Relaxed structures from a DFT study of one added water molecule (whole or as two hydroxyls) in amorphous In-Ga-Zn oxide (In:Ga:Zn = 4:1:1)

They can include metastable forms and reference structures, such as a clean host or a free molecule. Learned potentials proposed many of the starting structures, and made any amorphous part.

A periodic cell (Ga12H2In48O103Zn12), relaxed in r2SCAN:
177
Lattice="13.239 0 0 0 13.239 0 0 0 13.239" pbc="T T T"
O 6.124 7.558 0.322
O 4.3 9.781 0.283
O 10.733 10.989 0.297
O 11.142 5.063 0.515
O 9.158 7.377 0.546
O 1.606 2.012 0.715
In 0.646 3.961 0.822
O 3.369 12.887 0.772
In 3.962 7.66 0.883
O 11.774 8.4 0.916
Zn 8.62 1.927 1.027
In 5.18 4.392 1.061
O 8.934 13.171 1.119
O 0.341 6.098 1.199
Ga 11.751 6.629 1.181
O 6.989 10.668 1.261
In 4.805 11.52 1.296
O 6.139 13.224 1.269
In 12.968 0.954 1.394
In 0.108 9.608 1.55
O 6.892 2.663 1.717
O 3.559 5.704 1.886
In 7.567 6.997 1.911
H 7.178 9.946 1.915
O 4.276 2.701 1.998
O 8.809 5.178 1.993
In 2.766 0.999 2.224
O 12.516 2.895 2.2
In 10.661 11.686 2.23
Ga 7.623 12.353 2.211
O 1.593 8.435 2.332
In 10.718 4.193 2.473
O 1.074 13.014 2.458
O 11.514 0.208 2.698
Ga 5.801 1.472 2.67
O 6.173 5.499 2.689
O 9.399 2.546 2.818
O 4.253 8.196 2.939
O 11.387 6.163 2.991
O 12.356 10.686 3.009
Zn 3.054 3.748 3.145
O 8.9 11.287 3.128
O 1.233 4.504 3.18
In 0.952 6.564 3.211
O 7.409 8.667 3.192
In 7.652 3.981 3.292
O 4.767 10.963 3.275
O 4.379 0.503 3.578
In 4.423 6.232 3.836
O 6.914 13.208 3.778
In 10.76 1.55 4.116
O 2.222 2.107 4.072
In 2.587 9.052 4.089
In 0.204 12.444 4.206
In 0.18 3.073 4.274
In 5.594 9.169 4.258
O 6.569 2.474 4.431
Ga 11.173 7.177 4.477
O 12.943 7.741 4.464
Ga 5.469 12.142 4.516
O 11.222 3.666 4.583
In 8.518 9.863 4.585
O 3.993 4.374 4.715
O 10.401 8.87 4.707
O 2.417 6.933 4.784
O 1.256 10.476 4.8
O 12.714 1.199 4.916
O 8.21 5.161 4.985
In 12.489 9.72 5.03
Ga 3.291 0.83 5.115
O 6.641 10.759 5.237
O 5.472 7.292 5.316
O 9.646 0.375 5.356
In 7.754 1.124 5.582
Zn 5.408 3.409 5.625
O 3.872 9.692 5.604
O 1.786 13.062 5.596
O 12.117 11.67 5.679
O 4.344 12.599 5.939
Zn 2.787 3.575 6.179
In 9.857 4.597 6.156
O 10.709 6.584 6.169
Zn 2.628 11.217 6.237
O 4.061 2.04 6.367
O 0.851 3.16 6.394
In 7.017 6.264 6.382
O 9.076 10.639 6.511
Ga 2.139 6.523 6.606
O 7.915 8.161 6.594
In 10.429 12.235 6.741
In 0.544 1.014 6.817
O 8.701 2.739 6.78
O 0.405 5.907 6.924
Zn 4.556 8.475 7.017
In 9.891 8.667 7.021
O 6.004 4.412 7.128
O 12.077 8.989 7.066
O 6.917 13.194 7.12
Zn 7.152 11.126 7.203
O 3.024 5.079 7.303
Zn 12.277 7.088 7.389
O 11.349 3.894 7.54
Ga 13.167 4.256 7.622
O 2.698 7.97 7.569
In 4.934 0.589 7.669
O 11.954 0.722 7.714
O 1.581 11.227 7.898
In 10.336 2.132 8.031
O 8.615 5.37 7.961
O 5.673 7.01 8.025
O 5.719 9.875 8.072
O 1.955 1.089 8.337
O 9.569 0.172 8.399
In 7.424 3.625 8.505
In 13.045 10.354 8.454
O 11.02 11.049 8.527
In 4.586 5.28 8.64
In 7.029 8.385 8.79
O 6.185 1.807 9.018
O 9.131 8.464 9.074
O 4.221 12.597 9.112
O 11.531 6.899 9.186
O 7.646 11.352 9.269
In 7.74 0.306 9.397
O 0.442 3.969 9.352
Zn 1.894 2.636 9.521
In 2.061 12.537 9.49
In 11.412 12.99 9.528
O 8.905 2.542 9.622
In 9.661 6.094 9.611
In 2.534 8.146 9.625
O 0.51 8.775 9.722
In 5.209 10.936 9.853
O 6.103 4.545 10.026
In 9.484 10.366 9.974
O 3.478 3.627 10.063
O 3.369 6.341 10.081
O 13.157 11.914 10.098
O 3.477 9.792 10.325
O 11.391 1.673 10.514
Zn 5.177 2.708 10.511
Ga 12.282 7.974 10.503
O 10.658 4.551 10.748
O 6.293 8.216 10.786
O 1.357 1.42 10.983
Ga 9.994 2.84 11.108
In 12.733 4.732 11.064
O 10.402 12.014 11.068
O 11.213 9.33 11.181
Ga 3.129 4.988 11.321
O 8.434 6.161 11.255
O 7.759 0.308 11.513
In 6.309 6.195 11.548
O 2.532 12.145 11.456
Ga 12.902 1.582 11.645
O 12.716 6.722 11.748
O 5.76 11.395 11.833
O 4.74 1.513 11.937
O 8.489 10.095 12.019
In 12.323 11.37 12.021
O 1.528 4.906 12.213
In 2.654 10.205 12.229
In 2.825 0.774 12.348
Zn 6.008 0.129 12.374
O 12.655 3.178 12.485
O 4.522 5.323 12.474
In 6.419 9.476 12.518
In 8.932 12.155 12.526
O 2.541 8.02 12.584
O 9.207 3.016 12.745
H 7.206 3.816 12.73
O 12.53 0.159 12.776
Zn 1.133 6.832 12.774
In 9.201 5.246 13.001
In 10.083 9.011 12.99
O 0.651 10.397 12.989
O 6.992 4.701 13.069

A periodic cell (Ga12H2In48O103Zn12), relaxed in HSE06:
177
Lattice="13.239 0 0 0 13.239 0 0 0 13.239" pbc="T T T"
O 4.29 9.827 0.286
O 10.745 10.982 0.299
O 6.109 7.6 0.35
O 11.122 5.074 0.529
O 9.122 7.402 0.53
O 1.6 2.019 0.737
In 0.65 3.951 0.816
O 3.347 12.893 0.782
In 3.982 7.714 0.916
O 11.779 8.381 0.896
Zn 8.636 1.937 1.027
In 5.167 4.437 1.073
O 8.921 13.171 1.085
O 0.347 6.071 1.213
Ga 11.771 6.619 1.191
O 6.976 10.681 1.249
O 6.126 13.221 1.247
In 4.787 11.539 1.319
In 12.978 0.962 1.422
In 0.096 9.599 1.541
O 6.909 2.661 1.735
O 3.592 5.75 1.883
In 7.559 7.024 1.915
H 7.158 9.963 1.898
O 4.283 2.736 1.99
O 8.815 5.21 2.022
In 2.769 1.02 2.223
O 12.529 2.912 2.204
In 10.676 11.695 2.219
Ga 7.618 12.358 2.18
O 1.541 8.439 2.387
In 10.725 4.205 2.487
O 1.077 13.044 2.496
O 11.488 0.23 2.671
Ga 5.806 1.477 2.66
O 6.183 5.518 2.694
O 9.419 2.568 2.813
O 11.405 6.168 3
O 4.223 8.222 2.97
O 12.356 10.685 2.993
O 8.91 11.302 3.094
Zn 3.06 3.752 3.167
O 1.241 4.52 3.222
In 0.927 6.564 3.234
O 7.399 8.681 3.201
In 7.653 3.995 3.288
O 4.8 10.979 3.28
O 4.379 0.528 3.558
In 4.427 6.247 3.838
O 6.917 13.211 3.755
In 10.768 1.556 4.107
O 2.232 2.114 4.081
In 2.556 9.031 4.131
In 0.225 12.437 4.227
In 0.182 3.076 4.271
In 5.586 9.181 4.262
O 6.589 2.48 4.438
Ga 11.163 7.18 4.483
O 12.928 7.741 4.495
In 8.528 9.895 4.548
Ga 5.501 12.145 4.52
O 11.225 3.662 4.58
O 4.013 4.393 4.718
O 10.383 8.864 4.689
O 2.404 6.927 4.794
O 1.236 10.471 4.818
O 12.721 1.204 4.901
O 8.196 5.147 5.005
In 12.462 9.725 5.021
Ga 3.3 0.829 5.109
O 6.654 10.75 5.239
O 5.478 7.3 5.311
O 9.656 0.396 5.356
In 7.769 1.136 5.569
Zn 5.415 3.41 5.628
O 3.864 9.695 5.605
O 12.09 11.676 5.64
O 1.788 13.075 5.614
O 4.354 12.608 5.913
Zn 2.795 3.568 6.177
In 9.848 4.596 6.161
O 10.69 6.581 6.162
Zn 2.611 11.218 6.247
O 4.066 2.029 6.372
O 0.847 3.169 6.389
In 7.009 6.261 6.389
O 9.097 10.637 6.474
Ga 2.136 6.508 6.612
O 7.903 8.137 6.644
In 10.429 12.243 6.734
In 0.529 1.036 6.808
O 8.705 2.738 6.779
O 0.404 5.918 6.967
Zn 4.566 8.47 7.015
In 9.864 8.671 7.017
O 6.011 4.412 7.137
O 12.041 9.002 7.058
O 6.924 13.195 7.075
Zn 7.181 11.116 7.209
O 3.036 5.073 7.3
Zn 12.252 7.096 7.383
O 11.349 3.885 7.52
In 4.965 0.57 7.645
Ga 13.161 4.256 7.623
O 2.707 7.955 7.561
O 11.951 0.735 7.714
O 1.557 11.208 7.911
In 10.331 2.137 8.02
O 8.623 5.348 7.976
O 5.673 7.004 8.033
O 5.727 9.868 8.107
O 9.58 0.187 8.389
O 1.884 1.085 8.36
In 7.426 3.614 8.503
In 13.025 10.348 8.458
O 11.031 11.077 8.518
In 4.587 5.284 8.64
In 7.031 8.372 8.805
O 6.207 1.774 9.006
O 4.182 12.577 9.045
O 9.122 8.498 9.07
O 11.497 6.912 9.182
O 7.714 11.364 9.223
O 0.435 3.963 9.349
In 7.759 0.284 9.387
Zn 1.879 2.628 9.547
In 2.028 12.539 9.476
In 11.414 12.999 9.524
O 8.922 2.555 9.613
In 9.674 6.046 9.616
In 2.499 8.122 9.594
O 0.488 8.757 9.69
In 5.112 10.921 9.832
O 6.098 4.53 10.009
In 9.497 10.373 9.967
O 3.478 3.617 10.059
O 3.339 6.331 10.073
O 13.145 11.918 10.109
O 3.448 9.73 10.345
Zn 5.169 2.682 10.489
Ga 12.271 7.961 10.498
O 11.387 1.648 10.554
O 10.703 4.529 10.713
O 6.33 8.162 10.803
O 1.356 1.415 11.022
Ga 10 2.851 11.104
In 12.755 4.723 11.061
O 10.422 12.005 11.066
O 11.21 9.312 11.186
Ga 3.144 4.976 11.315
O 8.45 6.096 11.255
O 2.558 12.118 11.42
O 7.766 0.274 11.49
In 6.33 6.155 11.534
Ga 12.899 1.577 11.674
O 12.766 6.706 11.711
O 5.766 11.352 11.755
O 4.727 1.454 11.89
O 8.498 10.104 12.022
In 12.327 11.388 12.032
O 1.556 4.89 12.225
In 2.642 10.191 12.235
Zn 6.013 0.093 12.337
In 2.829 0.735 12.337
O 4.554 5.288 12.446
O 12.668 3.189 12.484
In 6.426 9.473 12.494
In 8.95 12.151 12.51
O 9.2 3.04 12.734
O 2.533 8.037 12.671
O 12.549 0.16 12.811
H 7.223 3.83 12.79
Zn 1.157 6.804 12.786
In 9.188 5.26 13.04
In 10.085 9.014 12.986
O 0.646 10.41 12.998
O 6.993 4.716 13.106

A periodic cell (Ga12H2In48O103Zn12), relaxed in r2SCAN:
177
Lattice="13.239 0 0 0 13.239 0 0 0 13.239" pbc="T T T"
O 6.976 5.487 0.212
O 10.646 10.961 0.311
O 11.092 5.03 0.483
O 8.995 7.448 0.499
O 5.862 8.087 0.597
O 1.683 1.96 0.69
O 3.496 9.958 0.677
In 0.688 3.893 0.791
O 6.836 11.528 0.817
O 3.915 13.211 0.774
O 11.768 8.33 0.938
In 5.292 4.468 1.019
In 3.742 7.832 1.002
Zn 8.705 1.933 1.133
O 0.407 6.012 1.115
Ga 11.842 6.55 1.082
O 8.952 13.223 1.143
In 4.772 11.402 1.225
In 13.032 0.896 1.39
In 0.163 9.52 1.507
O 6.961 2.607 1.824
In 7.372 7.03 1.815
O 3.622 5.744 1.852
O 4.372 2.787 2.063
O 8.945 5.214 2.132
In 2.882 1.037 2.231
O 12.566 2.827 2.18
In 10.732 11.613 2.247
Ga 7.749 12.269 2.247
O 1.588 8.296 2.316
O 1.218 12.983 2.404
In 10.799 4.182 2.5
O 11.609 0.125 2.72
O 6.187 5.46 2.843
O 9.481 2.534 2.868
Ga 5.824 1.706 2.973
O 11.664 6.11 2.983
O 4.188 8.209 3.049
O 12.447 10.636 2.963
O 8.939 11.117 3.045
Zn 3.08 3.809 3.109
O 1.246 4.446 3.129
In 0.866 6.481 3.209
O 4.92 10.998 3.224
In 7.734 4.038 3.337
O 7.381 8.476 3.359
O 6.897 0.022 3.557
O 4.448 0.561 3.635
In 4.429 6.223 3.848
In 10.822 1.496 4.124
O 2.265 2.093 4.065
In 0.266 12.402 4.145
In 2.514 8.945 4.158
In 0.23 3.016 4.274
In 5.589 9.189 4.256
Ga 11.247 7.139 4.449
O 13.01 7.738 4.533
Ga 5.532 12.164 4.494
O 6.637 2.483 4.55
O 11.308 3.629 4.596
O 10.457 8.815 4.641
In 8.533 9.726 4.555
O 3.984 4.351 4.727
O 2.39 6.831 4.767
O 1.255 10.447 4.798
O 12.765 1.138 4.909
In 12.483 9.709 5.029
Ga 3.305 0.806 5.141
O 8.275 5.11 5.054
O 6.7 10.791 5.213
O 9.635 0.27 5.258
O 5.433 7.286 5.364
O 3.852 9.683 5.603
O 12.118 11.671 5.611
O 1.815 13.015 5.569
In 7.845 1.144 5.684
Zn 5.374 3.406 5.663
O 4.384 12.579 5.925
O 10.764 6.559 6.143
Zn 2.78 3.519 6.158
In 9.932 4.571 6.186
Zn 2.627 11.18 6.237
In 7.023 6.23 6.341
O 4.073 2.008 6.388
O 0.87 3.081 6.396
O 9.141 10.559 6.446
Ga 2.141 6.444 6.584
O 7.954 8.105 6.595
In 10.445 12.19 6.711
In 0.568 0.921 6.832
O 8.807 2.695 6.815
O 0.412 5.845 6.921
Zn 4.545 8.352 6.955
In 9.928 8.608 7.025
O 6.056 4.38 7.111
O 12.093 8.974 7.069
O 6.93 13.141 7.083
Zn 7.214 11.048 7.157
O 3.026 5.011 7.293
Zn 12.324 7.071 7.379
O 2.672 7.908 7.534
O 11.402 3.858 7.558
Ga 13.217 4.195 7.626
In 4.929 0.537 7.686
O 11.989 0.679 7.752
O 8.674 5.322 7.947
O 1.525 11.283 7.88
O 5.69 6.931 8.01
O 5.745 9.725 7.967
In 10.416 2.127 8.143
O 9.584 0.153 8.334
O 2.027 1.022 8.317
In 7.478 3.587 8.481
In 13.046 10.327 8.48
O 11.013 11.017 8.526
In 4.605 5.21 8.603
In 7.083 8.268 8.744
O 6.227 1.756 8.945
O 9.165 8.405 9.075
O 4.244 12.491 9.12
O 11.553 6.863 9.166
O 7.691 11.247 9.153
In 7.744 0.212 9.298
O 0.511 3.897 9.342
Zn 1.965 2.563 9.507
In 2.045 12.516 9.535
In 11.365 12.922 9.543
In 9.723 6.002 9.602
In 2.427 7.987 9.597
In 4.998 10.645 9.641
O 8.898 2.48 9.659
O 0.454 8.715 9.714
O 6.153 4.519 9.924
O 3.548 3.551 10.012
O 3.345 6.244 10.024
In 9.472 10.324 9.968
O 13.116 11.868 10.134
O 3.194 9.766 10.171
O 11.348 1.613 10.523
Zn 5.287 2.685 10.504
Ga 12.239 7.929 10.521
O 10.767 4.428 10.611
O 6.341 8.024 10.742
O 1.323 1.354 10.947
In 12.784 4.66 11.041
Ga 9.982 2.846 11.136
O 10.274 12.018 11.099
O 8.492 5.932 11.218
O 11.169 9.289 11.192
Ga 3.162 4.892 11.27
O 7.495 0.061 11.383
O 4.588 1.194 11.547
In 6.369 6.004 11.474
O 2.491 12.118 11.52
Ga 12.876 1.525 11.621
Zn 5.616 12.88 11.641
O 12.708 6.659 11.746
O 5.431 10.96 11.662
O 8.48 10.05 11.984
In 12.193 11.35 12.033
In 2.485 10.133 12.133
O 1.553 4.807 12.154
O 6.394 2.907 12.342
In 2.769 0.745 12.38
H 7.387 2.908 12.411
O 4.575 5.168 12.374
O 2.554 7.946 12.439
In 6.555 9.338 12.379
O 12.66 3.116 12.487
H 6.088 2.036 12.638
In 8.714 12.118 12.588
O 9.091 3.003 12.738
Zn 1.186 6.737 12.691
O 12.54 0.119 12.787
O 0.505 10.301 12.909
In 10.079 8.983 13.029
In 9.074 5.263 13.143

A periodic cell (Ga12H2In48O103Zn12), relaxed in HSE06:
177
Lattice="13.239 0 0 0 13.239 0 0 0 13.239" pbc="T T T"
O 6.971 5.505 0.227
O 10.656 10.95 0.31
O 11.079 5.029 0.498
O 9.004 7.45 0.505
O 5.878 8.14 0.608
O 1.68 1.958 0.698
O 3.529 9.98 0.652
In 0.687 3.88 0.788
O 6.774 11.657 0.798
O 3.843 13.187 0.792
O 11.776 8.309 0.908
In 5.269 4.525 1.041
In 3.766 7.871 1.016
Zn 8.713 1.943 1.128
O 0.395 5.988 1.132
Ga 11.835 6.537 1.107
O 8.967 13.226 1.123
In 4.752 11.422 1.267
In 13.041 0.895 1.413
In 0.138 9.51 1.507
O 6.966 2.605 1.835
In 7.371 7.063 1.805
O 3.645 5.797 1.854
O 4.375 2.828 2.066
O 8.948 5.207 2.141
In 2.87 1.062 2.232
O 12.578 2.833 2.182
In 10.731 11.623 2.234
Ga 7.74 12.312 2.223
O 1.555 8.316 2.351
O 1.212 13.009 2.447
In 10.798 4.179 2.507
O 11.592 0.132 2.706
O 6.196 5.494 2.844
O 9.493 2.537 2.863
Ga 5.815 1.731 2.978
O 11.644 6.11 2.991
O 12.429 10.634 2.951
O 8.926 11.137 3.002
Zn 3.078 3.808 3.146
O 4.17 8.233 3.067
O 1.247 4.465 3.164
In 0.859 6.49 3.219
O 4.941 11.004 3.239
In 7.724 4.055 3.329
O 7.376 8.492 3.362
O 6.9 0.029 3.569
O 4.442 0.585 3.611
In 4.43 6.242 3.849
In 10.826 1.497 4.111
O 2.267 2.102 4.076
In 2.499 8.943 4.182
In 0.271 12.397 4.165
In 0.222 3.026 4.268
In 5.586 9.193 4.263
Ga 11.228 7.145 4.448
O 12.988 7.737 4.536
In 8.54 9.758 4.515
Ga 5.562 12.165 4.501
O 6.637 2.495 4.55
O 11.304 3.621 4.588
O 10.439 8.816 4.617
O 3.997 4.378 4.737
O 2.378 6.839 4.778
O 1.232 10.44 4.806
O 12.769 1.146 4.892
In 12.457 9.709 5.017
Ga 3.309 0.801 5.133
O 8.253 5.097 5.066
O 6.706 10.774 5.217
O 9.648 0.297 5.269
O 5.436 7.294 5.36
O 3.84 9.688 5.608
O 12.094 11.67 5.582
O 1.812 13.025 5.588
In 7.854 1.158 5.663
Zn 5.372 3.41 5.673
O 4.397 12.594 5.897
O 10.741 6.556 6.13
Zn 2.78 3.514 6.164
In 9.916 4.574 6.185
Zn 2.599 11.177 6.247
In 7.01 6.229 6.344
O 4.07 1.998 6.392
O 0.857 3.103 6.383
O 9.152 10.557 6.41
Ga 2.141 6.435 6.591
O 7.941 8.078 6.635
In 10.441 12.192 6.704
In 0.546 0.955 6.812
O 8.799 2.696 6.806
O 0.414 5.864 6.967
Zn 4.553 8.362 6.96
In 9.897 8.616 7.028
O 6.939 13.151 7.04
O 6.059 4.383 7.12
O 12.052 8.982 7.054
Zn 7.233 11.041 7.16
O 3.035 5.007 7.296
Zn 12.291 7.075 7.369
O 11.397 3.853 7.535
O 2.686 7.893 7.535
Ga 13.207 4.201 7.626
In 4.965 0.523 7.654
O 11.982 0.695 7.744
O 1.508 11.244 7.9
O 8.682 5.295 7.962
O 5.684 6.929 8.011
O 5.747 9.73 8.018
In 10.406 2.128 8.11
O 9.595 0.164 8.325
O 1.934 1.032 8.334
In 7.474 3.576 8.477
In 13.021 10.315 8.477
O 11.02 11.039 8.513
In 4.604 5.218 8.609
In 7.073 8.258 8.758
O 6.246 1.723 8.94
O 4.168 12.486 9.024
O 9.139 8.462 9.068
O 7.748 11.286 9.12
O 11.494 6.887 9.153
In 7.768 0.205 9.292
O 0.505 3.897 9.337
Zn 1.948 2.561 9.532
In 1.995 12.529 9.514
In 11.369 12.932 9.532
O 8.926 2.495 9.639
In 9.736 5.93 9.612
In 2.399 7.962 9.574
In 4.902 10.676 9.622
O 0.432 8.691 9.676
O 6.145 4.504 9.904
O 3.553 3.521 10.037
O 3.309 6.223 10.025
In 9.478 10.338 9.964
O 13.101 11.869 10.135
O 3.199 9.688 10.216
Zn 5.287 2.638 10.505
Ga 12.225 7.912 10.507
O 11.358 1.58 10.56
O 10.813 4.395 10.59
O 6.388 7.945 10.754
O 1.335 1.346 10.987
In 12.813 4.641 11.045
Ga 10.002 2.836 11.128
O 10.307 11.998 11.094
O 8.519 5.861 11.229
O 11.168 9.27 11.197
Ga 3.176 4.873 11.278
O 7.572 0.058 11.373
In 6.402 5.94 11.47
O 2.5 12.089 11.471
O 4.64 1.139 11.594
O 5.484 10.944 11.588
Ga 12.884 1.509 11.652
O 12.753 6.637 11.693
Zn 5.726 12.855 11.73
O 8.478 10.058 12.003
In 12.205 11.356 12.036
In 2.469 10.122 12.145
O 1.574 4.789 12.174
O 6.448 2.898 12.291
In 6.55 9.313 12.323
In 2.795 0.7 12.364
H 7.434 2.885 12.366
O 4.599 5.14 12.366
O 12.675 3.115 12.488
O 2.537 7.954 12.517
H 6.114 2.062 12.639
In 8.766 12.116 12.581
O 9.108 3.003 12.725
Zn 1.191 6.711 12.709
O 12.558 0.11 12.819
O 0.503 10.317 12.93
In 10.081 8.979 13.02
In 9.067 5.253 13.172
